Relaxed structures: Fm-3m Al(111) on Pm-3m FeRh(111)

9 cells of Al(111) on 4 of FeRh(111), with [01-1] along [10-1]; the film is strained by +0.0% and +0.0% in the plane and +0.1% along its normal. The learned potential PET-MAD placed the film on the substrate, for up to three pairs of terminations. DFT then relaxed up to 6 Å on each side of the interface, with the rest of the substrate held and the rest of the film rigid, and the same atoms of each slab alone.

The interface (Al54Fe28Rh28), relaxed in r2SCAN+rVV10:
110
Lattice="8.4411 0 0 -4.2205 7.3102 0 0 0 38.4" pbc="T T F"
Fe 0 2.437 6.92
Fe 4.221 2.437 6.92
Fe -2.11 6.092 6.92
Fe 2.11 6.092 6.92
Rh 2.11 1.218 7.782
Rh 6.331 1.218 7.782
Rh 0 4.873 7.782
Rh 4.221 4.873 7.782
Fe 0 0 8.643
Fe 4.221 0 8.643
Fe -2.11 3.655 8.643
Fe 2.11 3.655 8.643
Rh 0 2.437 9.505
Rh 4.221 2.437 9.505
Rh -2.11 6.092 9.505
Rh 2.11 6.092 9.505
Fe 2.11 1.218 10.366
Fe 6.331 1.218 10.366
Fe 0 4.873 10.366
Fe 4.221 4.873 10.366
Rh 0 0 11.228
Rh 4.221 0 11.228
Rh -2.11 3.655 11.228
Rh 2.11 3.655 11.228
Fe 0 2.437 12.089
Fe 4.221 2.437 12.089
Fe -2.11 6.092 12.089
Fe 2.11 6.092 12.089
Rh 2.109 1.219 12.949
Rh 6.33 1.22 12.947
Rh -0.002 4.874 12.947
Rh 4.219 4.874 12.946
Fe 2.107 3.669 13.804
Fe 6.327 3.657 13.844
Fe 0.006 7.307 13.805
Fe 4.207 7.306 13.804
Rh 0.011 2.43 14.668
Rh 4.207 2.433 14.662
Rh -2.113 6.106 14.662
Rh 2.107 6.094 14.704
Fe 2.11 1.219 15.529
Fe 6.326 1.243 15.515
Fe -0.023 4.866 15.515
Fe 4.238 4.864 15.513
Rh -2.109 3.655 16.423
Rh 2.103 3.682 16.361
Rh 0.02 7.299 16.37
Rh 4.194 7.303 16.361
Fe 0.008 2.433 17.221
Fe 4.209 2.432 17.206
Fe -2.112 6.104 17.206
Fe 2.114 6.09 17.367
Rh 6.328 1.303 18.136
Rh -0.074 4.834 18.136
Rh 4.297 4.829 18.121
Rh 2.097 1.226 18.201
Al 4.131 0.052 18.849
Al 0.073 0.039 18.851
Al 2.112 3.573 18.851
Al -0.676 2.828 19.718
Al 4.883 2.829 19.692
Al -2.119 5.323 19.692
Al 6.33 0.382 20.344
Al 0.723 5.294 20.344
Al 3.484 5.299 20.333
Al 2.132 1.206 20.761
Al -2.103 3.653 22.111
Al -0.591 1.247 22.299
Al 4.786 1.256 22.286
Al 0.738 3.544 22.298
Al 3.496 3.575 22.324
Al -3.457 6.154 22.322
Al -0.803 6.195 22.286
Al 2.105 6.096 22.472
Al 0.741 2.01 24.599
Al 3.555 2.01 24.599
Al 6.369 2.01 24.599
Al -0.665 4.447 24.599
Al 2.148 4.447 24.599
Al 4.962 4.447 24.599
Al -2.072 6.884 24.599
Al 0.741 6.884 24.599
Al 3.555 6.884 24.599
Al 0.741 0.386 26.898
Al 3.555 0.386 26.898
Al 6.369 0.386 26.898
Al -0.665 2.823 26.898
Al 2.148 2.823 26.898
Al 4.962 2.823 26.898
Al -2.072 5.259 26.898
Al 0.741 5.259 26.898
Al 3.555 5.259 26.898
Al -0.661 1.198 29.193
Al 2.153 1.198 29.193
Al 4.966 1.198 29.193
Al -2.068 3.634 29.193
Al 0.746 3.634 29.193
Al 3.559 3.634 29.193
Al -3.475 6.071 29.193
Al -0.661 6.071 29.193
Al 2.153 6.071 29.193
Al 0.748 2.004 31.511
Al 3.562 2.004 31.511
Al 6.376 2.004 31.511
Al -0.658 4.441 31.511
Al 2.155 4.441 31.511
Al 4.969 4.441 31.511
Al -2.065 6.878 31.511
Al 0.748 6.878 31.511
Al 3.562 6.878 31.511

The strained slab of Fm-3m Al(111) alone (Al54), relaxed in r2SCAN+rVV10:
54
Lattice="8.4411 0 0 -4.2205 7.3102 0 0 0 25.6" pbc="T T F"
Al 0.674 0.423 7.005
Al 3.488 0.423 7.005
Al 6.301 0.423 7.005
Al -0.733 2.86 7.005
Al 2.081 2.86 7.005
Al 4.895 2.86 7.005
Al -2.14 5.297 7.005
Al 0.674 5.297 7.005
Al 3.488 5.297 7.005
Al 2.089 1.232 9.354
Al 4.903 1.232 9.354
Al 7.717 1.232 9.354
Al 0.682 3.669 9.354
Al 3.496 3.669 9.354
Al 6.31 3.669 9.354
Al -0.725 6.106 9.354
Al 2.089 6.106 9.354
Al 4.903 6.106 9.354
Al 0.702 2.036 11.65
Al 3.516 2.036 11.65
Al 6.329 2.036 11.65
Al -0.705 4.473 11.65
Al 2.109 4.473 11.65
Al 4.922 4.473 11.65
Al -2.112 6.91 11.65
Al 0.702 6.91 11.65
Al 3.516 6.91 11.65
Al 0.702 0.412 13.949
Al 3.516 0.412 13.949
Al 6.329 0.412 13.949
Al -0.705 2.849 13.949
Al 2.109 2.849 13.949
Al 4.923 2.849 13.949
Al -2.112 5.285 13.949
Al 0.702 5.285 13.949
Al 3.516 5.285 13.949
Al -0.701 1.223 16.245
Al 2.113 1.223 16.245
Al 4.927 1.223 16.245
Al -2.107 3.66 16.245
Al 0.706 3.66 16.245
Al 3.52 3.66 16.245
Al -3.514 6.097 16.245
Al -0.701 6.097 16.245
Al 2.113 6.097 16.245
Al 0.709 2.03 18.563
Al 3.523 2.03 18.563
Al 6.336 2.03 18.563
Al -0.698 4.467 18.563
Al 2.116 4.467 18.563
Al 4.929 4.467 18.563
Al -2.105 6.904 18.563
Al 0.709 6.904 18.563
Al 3.523 6.904 18.563

The interface (Al54Fe28Rh28), relaxed in r2SCAN+rVV10:
110
Lattice="8.4411 0 0 -4.2205 7.3102 0 0 0 38.4" pbc="T T F"
Rh 2.11 1.218 6.853
Rh 6.331 1.218 6.853
Rh 0 4.873 6.853
Rh 4.221 4.873 6.853
Fe 0 0 7.715
Fe 4.221 0 7.715
Fe -2.11 3.655 7.715
Fe 2.11 3.655 7.715
Rh 0 2.437 8.576
Rh 4.221 2.437 8.576
Rh -2.11 6.092 8.576
Rh 2.11 6.092 8.576
Fe 2.11 1.218 9.438
Fe 6.331 1.218 9.438
Fe 0 4.873 9.438
Fe 4.221 4.873 9.438
Rh 0 0 10.299
Rh 4.221 0 10.299
Rh -2.11 3.655 10.299
Rh 2.11 3.655 10.299
Fe 0 2.437 11.161
Fe 4.221 2.437 11.161
Fe -2.11 6.092 11.161
Fe 2.11 6.092 11.161
Rh 2.11 1.218 12.022
Rh 6.331 1.218 12.022
Rh 0 4.873 12.022
Rh 4.221 4.873 12.022
Fe 0 0 12.879
Fe 4.221 0.001 12.873
Fe 2.113 3.654 12.873
Fe 6.33 3.654 12.873
Rh -0.001 2.442 13.73
Rh -2.108 6.091 13.726
Rh 2.106 6.09 13.729
Rh 4.223 2.435 13.759
Fe 2.109 1.219 14.599
Fe 6.332 1.218 14.602
Fe -0.001 4.874 14.649
Fe 4.219 4.875 14.598
Rh 4.217 0.025 15.437
Rh 8.439 0.001 15.445
Rh 2.131 3.643 15.435
Rh 6.307 3.646 15.437
Fe -0.001 2.456 16.255
Fe -2.089 6.079 16.251
Fe 2.092 6.082 16.255
Fe 4.22 2.437 16.421
Rh 2.061 1.188 17.18
Rh 6.378 1.19 17.183
Rh 0.01 4.867 17.203
Rh 4.221 4.93 17.179
Fe 4.217 0.081 18.02
Fe 2.189 3.608 18.024
Fe 6.259 3.616 18.02
Fe 8.437 0.001 18.153
Al -0.007 2.354 18.762
Al -2.187 6.135 18.755
Al 2.177 6.138 18.761
Al 2.75 1.587 19.645
Al 4.22 4.135 19.644
Al 5.698 1.582 19.659
Al -1.401 4.069 20.244
Al 1.381 4.075 20.241
Al -0.005 6.484 20.243
Al -4.171 7.282 20.727
Al 4.232 2.432 22.079
Al 2.688 0.034 22.222
Al 5.737 0.023 22.235
Al 7.071 2.324 22.234
Al 5.534 4.972 22.22
Al 1.397 2.347 22.261
Al 2.885 4.927 22.261
Al -0.006 4.875 22.375
Al 1.446 0.789 24.531
Al 4.26 0.789 24.531
Al 7.073 0.789 24.531
Al 0.039 3.225 24.531
Al 2.853 3.225 24.531
Al 5.667 3.225 24.531
Al -1.368 5.662 24.531
Al 1.446 5.662 24.531
Al 4.26 5.662 24.531
Al 0.039 1.601 26.83
Al 2.853 1.601 26.83
Al 5.667 1.601 26.83
Al -1.368 4.038 26.83
Al 1.446 4.038 26.83
Al 4.26 4.038 26.83
Al -2.774 6.474 26.83
Al 0.039 6.474 26.83
Al 2.853 6.474 26.83
Al -1.363 2.413 29.125
Al 1.45 2.413 29.125
Al 4.264 2.413 29.125
Al -2.77 4.849 29.125
Al 0.043 4.849 29.125
Al 2.857 4.849 29.125
Al -4.177 7.286 29.125
Al -1.363 7.286 29.125
Al 1.45 7.286 29.125
Al 1.453 0.783 31.443
Al 4.267 0.783 31.443
Al 7.08 0.783 31.443
Al 0.046 3.219 31.443
Al 2.86 3.219 31.443
Al 5.673 3.219 31.443
Al -1.361 5.656 31.443
Al 1.453 5.656 31.443
Al 4.267 5.656 31.443
